Relaxed structures: P-4m2 InGaAs2(112) [zincblende (110)] on Cc BiScO3(010)

2 cells of InGaAs2(112) on 1 of BiScO3(010), with [02-1] along [100]; the film is strained by +0.1% and −3.4% in the plane and +0.9% along its normal. The learned potential PET-MAD placed the film on the substrate, for up to three pairs of terminations. DFT then relaxed up to 6 Å on each side of the interface, with the rest of the substrate held and the rest of the film rigid, and the same atoms of each slab alone.

The interface (44 As, 28 Bi, 22 Ga, 22 In, 84 O and 28 Sc atoms), relaxed in r2SCAN+rVV10:
228
Lattice="9.8554 0 0 3.1643 9.5394 0 0 0 57.6" pbc="T T F"
O 7.744 7.409 7.182
O 2.59 7.514 7.232
O 6.696 0.191 7.516
O 5.26 9.184 7.546
O 3.398 2.335 7.978
Bi 7.872 9.281 8.03
Bi 4.428 7.354 8.07
O 6.529 4.521 8.23
Sc 11.245 8.618 8.37
Sc 1.803 1.287 8.629
Sc 7.896 6.057 8.557
Sc 4.739 3.571 8.697
Bi 7.828 2.641 8.773
O 9.546 0.689 8.871
Bi 11.278 4.926 8.894
O 10.018 6.947 8.968
O 9.033 4.473 9.373
O 3.651 4.884 9.708
O 5.853 2.31 9.773
O 1.302 2.957 9.889
O 3.156 7.679 9.962
O 7.553 7.339 10.123
O 2.153 0.262 10.341
O 10.587 9.199 10.388
Bi 9.796 0.09 10.932
O 8.321 2.323 10.936
O 11.109 5.437 11.015
Bi 9.661 7.333 11.08
Sc 9.81 3.663 11.344
Sc 6.537 1.275 11.436
Sc 3.261 6.061 11.381
Sc 6.406 8.463 11.467
Bi 3.117 2.504 11.712
O 4.633 0.48 11.823
Bi 6.526 4.78 11.809
O 5.16 6.797 11.859
O 1.119 2.531 12.648
O 3.684 4.45 12.637
O 8.568 4.82 12.615
O 6.078 2.873 12.692
O 7.661 7.643 13.025
O 6.986 0.05 13.102
O 2.702 7.301 13.069
O 5.266 9.22 13.08
O 3.53 2.054 13.907
O 6.171 5.288 13.909
Bi 4.948 0.025 13.956
Bi 4.718 7.301 13.973
Sc 1.598 1.283 14.315
Sc 4.845 3.665 14.277
Sc 8.108 6.053 14.298
Sc 11.355 8.434 14.336
Bi 8.063 2.531 14.641
O 9.517 0.518 14.704
Bi 1.602 4.795 14.657
O 10.04 6.824 14.706
O 6.047 2.531 15.544
O 8.611 4.45 15.533
O 3.641 4.82 15.511
O 1.151 2.873 15.588
O 2.733 7.643 15.921
O 2.059 0.05 15.998
O 7.629 7.301 15.965
O 10.193 9.22 15.976
O 8.457 2.054 16.802
O 11.099 5.288 16.805
Bi 0.02 0.025 16.852
Bi 9.646 7.301 16.868
Sc 6.526 1.283 17.211
Sc 9.773 3.665 17.173
Sc 3.18 6.053 17.194
Sc 6.427 8.434 17.231
Bi 3.136 2.531 17.536
O 4.589 0.518 17.599
Bi 6.53 4.795 17.553
O 5.112 6.824 17.602
O 1.119 2.531 18.44
O 3.684 4.45 18.428
O 8.568 4.82 18.406
O 6.078 2.873 18.484
O 7.661 7.643 18.816
O 6.986 0.05 18.894
O 2.702 7.301 18.86
O 5.266 9.22 18.872
Bi 4.948 0.025 19.747
O 3.53 2.054 19.698
O 6.171 5.288 19.701
Bi 4.718 7.301 19.764
Sc 1.598 1.283 20.106
Sc 4.845 3.665 20.069
Sc 8.108 6.053 20.089
Sc 11.355 8.434 20.127
Bi 8.063 2.531 20.432
Bi 1.602 4.795 20.448
O 9.517 0.518 20.495
O 10.04 6.824 20.497
O 6.047 2.531 21.335
O 8.611 4.45 21.324
O 3.641 4.82 21.302
O 1.151 2.873 21.379
O 2.782 7.636 21.631
O 7.651 7.341 21.775
O 10.269 9.224 21.821
O 2.066 0.089 21.868
Bi 9.826 0.02 22.596
O 8.462 2.059 22.565
O 11.124 5.259 22.583
Bi 9.676 7.297 22.646
Sc 3.211 6.065 22.929
Sc 9.751 3.676 22.983
Sc 6.578 1.321 23.083
Sc 6.449 8.414 23.06
Bi 3.091 2.503 23.241
O 4.578 0.603 23.332
O 5.089 6.95 23.423
Bi 6.428 4.751 23.461
O 4.006 4.437 23.919
O 1.016 2.387 24.152
O 8.643 4.847 24.275
O 6.12 2.83 24.447
O 2.579 7.251 24.484
O 6.981 0.052 24.71
O 7.837 7.723 24.66
O 5.674 9.211 24.979
O 3.399 2.208 25.411
Bi 4.761 0.223 25.487
O 6.243 5.356 25.528
Bi 4.53 7.325 25.65
Sc 8.292 6.138 25.748
Sc 11.314 8.348 25.685
Sc 1.364 1.186 25.766
Sc 4.652 3.805 25.782
O 3.154 9.243 26.243
O 10.246 6.736 26.349
O 3.427 5.214 26.587
Bi 11.248 4.753 26.716
Bi 7.619 3.28 27.133
O 1.335 2.13 27.434
O 5.576 3.322 27.601
O 8.123 5.302 27.695
As 8.498 8.797 28.66
As 5.306 7.033 28.913
In 4.631 4.556 29.113
Ga 1.127 2.155 29.241
Ga 7.682 6.5 29.152
As 2.029 4.392 29.342
As 8.543 2.118 29.425
In 10.867 9.217 29.458
In 4.653 0.654 30.914
As 2.058 0.698 31.006
Ga 4.592 7.865 31.095
As 8.478 5.476 31.216
As 5.309 3.19 31.271
Ga 7.707 3.188 31.439
In 11.028 5.655 31.387
As 12.005 8.03 31.407
In 1.382 1.916 33.233
As 5.215 6.7 33.194
As 8.648 1.921 33.284
Ga 4.51 4.343 33.302
In 7.784 6.796 33.34
As 8.577 9.261 33.305
As 2.09 4.402 33.449
Ga 11.01 9.166 33.362
As 5.294 3.145 35.314
As 11.804 7.915 35.314
Ga 4.581 0.8 35.41
In 7.866 3.17 35.4
Ga 11.091 5.57 35.41
In 4.521 7.94 35.4
As 2.153 0.864 35.497
As 8.663 5.634 35.497
As 2.019 4.356 37.412
As 8.528 9.125 37.412
Ga 1.305 2.011 37.508
In 4.591 4.381 37.498
Ga 7.815 6.78 37.508
In 11.101 9.15 37.498
As 8.733 2.075 37.595
As 5.388 6.844 37.595
As 2.089 0.797 39.511
As 8.599 5.566 39.511
In 4.661 0.822 39.596
Ga 7.886 3.221 39.607
In 11.171 5.591 39.596
Ga 4.54 7.991 39.607
As 5.458 3.285 39.694
As 11.968 8.055 39.694
As 8.669 2.007 41.609
As 5.323 6.777 41.609
In 1.386 2.033 41.695
Ga 4.61 4.432 41.705
In 7.896 6.802 41.695
Ga 11.12 9.202 41.705
As 2.183 4.496 41.792
As 8.692 9.266 41.792
As 5.394 3.218 43.707
As 11.903 7.988 43.707
Ga 4.681 0.873 43.803
In 7.966 3.243 43.793
Ga 11.191 5.643 43.803
In 4.621 8.013 43.793
As 2.253 0.937 43.89
As 8.763 5.707 43.89
As 2.086 4.468 45.843
As 8.596 9.238 45.843
Ga 1.399 2.108 45.876
In 4.665 4.447 45.865
Ga 7.909 6.878 45.876
In 11.175 9.217 45.865
As 8.817 2.143 45.994
As 5.472 6.912 45.994
As 2.179 0.853 47.865
As 8.689 5.622 47.865
Ga 7.979 3.279 48.048
Ga 4.633 8.048 48.048
In 4.758 0.863 48.132
As 5.546 3.342 48.062
In 11.268 5.633 48.132
As 12.056 8.112 48.062
Ga 7.809 0.09 49.612
Ga 4.463 4.86 49.612
In 1.181 2.4 49.66
In 7.691 7.17 49.66
As 8.531 2.298 50.252
As 5.185 7.067 50.252
As 2.231 4.623 50.447
As 8.741 9.393 50.447

The strained slab of P-4m2 InGaAs2(112) [zincblende (110)] alone (44 As, 22 Ga and 22 In atoms), relaxed in r2SCAN+rVV10:
88
Lattice="9.8554 0 0 3.1643 9.5394 0 0 0 35.84" pbc="T T F"
As 1.888 4.334 7.071
As 8.398 9.104 7.071
As 8.511 2.302 7.273
As 5.165 7.072 7.272
In 4.316 4.702 7.846
In 10.826 9.472 7.846
Ga 0.969 2.285 7.932
Ga 7.479 7.055 7.932
In 4.594 0.741 9.364
In 11.103 5.511 9.363
As 2.006 0.726 9.469
Ga 7.808 3.142 9.486
As 8.516 5.496 9.469
Ga 4.462 7.911 9.486
As 5.381 3.211 9.658
As 11.891 7.98 9.659
As 8.582 1.949 11.525
As 5.236 6.719 11.525
In 1.309 2.001 11.645
In 7.819 6.771 11.645
Ga 4.501 4.376 11.658
As 2.066 4.478 11.667
Ga 11.011 9.146 11.658
As 8.576 9.248 11.667
As 5.297 3.149 13.63
As 11.807 7.919 13.63
Ga 4.584 0.804 13.726
In 7.869 3.174 13.716
Ga 11.094 5.574 13.726
In 4.524 7.944 13.716
As 2.156 0.868 13.813
As 8.666 5.638 13.813
As 2.022 4.36 15.728
As 8.531 9.129 15.728
Ga 1.308 2.015 15.824
In 4.594 4.385 15.814
Ga 7.818 6.784 15.824
In 11.104 9.155 15.814
As 8.736 2.079 15.912
As 5.391 6.848 15.912
As 2.092 0.801 17.827
As 8.602 5.57 17.827
In 4.664 0.826 17.912
Ga 7.889 3.225 17.923
In 11.174 5.596 17.912
Ga 4.543 7.995 17.923
As 5.461 3.289 18.01
As 11.971 8.059 18.01
As 8.672 2.011 19.925
As 5.326 6.781 19.925
In 1.389 2.037 20.011
Ga 4.613 4.436 20.021
In 7.899 6.806 20.011
Ga 11.123 9.206 20.021
As 2.186 4.5 20.108
As 8.695 9.27 20.108
As 5.397 3.222 22.023
As 11.906 7.992 22.023
Ga 4.684 0.877 22.119
In 7.969 3.247 22.109
Ga 11.193 5.647 22.119
In 4.623 8.017 22.109
As 2.256 0.941 22.207
As 8.766 5.711 22.207
Ga 1.402 2.112 24.192
As 2.089 4.472 24.16
In 4.668 4.451 24.182
Ga 7.912 6.882 24.192
As 8.598 9.242 24.16
In 11.178 9.221 24.182
As 8.82 2.147 24.31
As 5.475 6.917 24.31
As 2.182 0.857 26.181
As 8.692 5.626 26.181
In 4.761 0.867 26.448
As 5.549 3.346 26.378
Ga 7.982 3.283 26.364
In 11.271 5.637 26.448
Ga 4.636 8.052 26.364
As 12.059 8.116 26.378
Ga 7.812 0.094 27.928
Ga 4.466 4.864 27.928
In 1.184 2.404 27.976
In 7.694 7.173 27.976
As 8.534 2.302 28.568
As 5.188 7.071 28.568
As 2.234 4.627 28.763
As 8.744 9.396 28.763
